Relaxed point defects in BeGeAs2 (I-42d)

Each is one defect in a periodic cell, named by the atoms that it adds and removes. Nearby atoms may have rearranged, and its site needn't be the most stable one. Unless it was free, the lattice is the bulk crystal's, which may come from another functional.

One interstitial H atom (As16Be8Ge8H, net moment 0.5 μB), relaxed in r2SCAN+rVV10 with the lattice free:
33
Lattice="5.4484 5.4402 0 -5.4202 -0.0283 -10.7775 -10.7843 10.7678 -21.5547" pbc="T T T"
Ge -13.487 10.754 -29.585
Be -10.745 13.461 -29.576
As -12.127 12.271 -28.252
As -9.397 14.682 -28.238
Ge -10.78 10.77 -26.897
Be -8.056 13.49 -26.884
As -12.288 9.412 -25.552
As -9.273 12.127 -25.552
Ge -10.788 8.067 -24.198
Be -8.069 10.783 -24.208
As -6.698 11.984 -22.888
As -9.427 9.582 -22.846
Ge -8.085 8.078 -21.493
Be -5.36 10.798 -21.525
As -9.603 6.71 -20.171
As -6.565 9.446 -20.17
Ge -8.102 5.374 -18.808
Be -5.395 8.106 -18.798
As -6.744 6.887 -17.461
As -4.013 9.296 -17.475
Ge -5.389 5.386 -16.11
Be -2.664 8.106 -16.129
As -6.911 4.018 -14.78
As -3.866 6.755 -14.78
Ge -5.409 2.677 -13.421
Be -2.68 5.401 -13.431
As -4.05 4.2 -12.111
As -1.323 6.603 -12.069
Ge -2.692 2.694 -10.774
Be 0.031 5.415 -10.727
As -4.207 1.367 -9.37
As -1.177 4.021 -9.37
H 0.029 5.418 -9.161
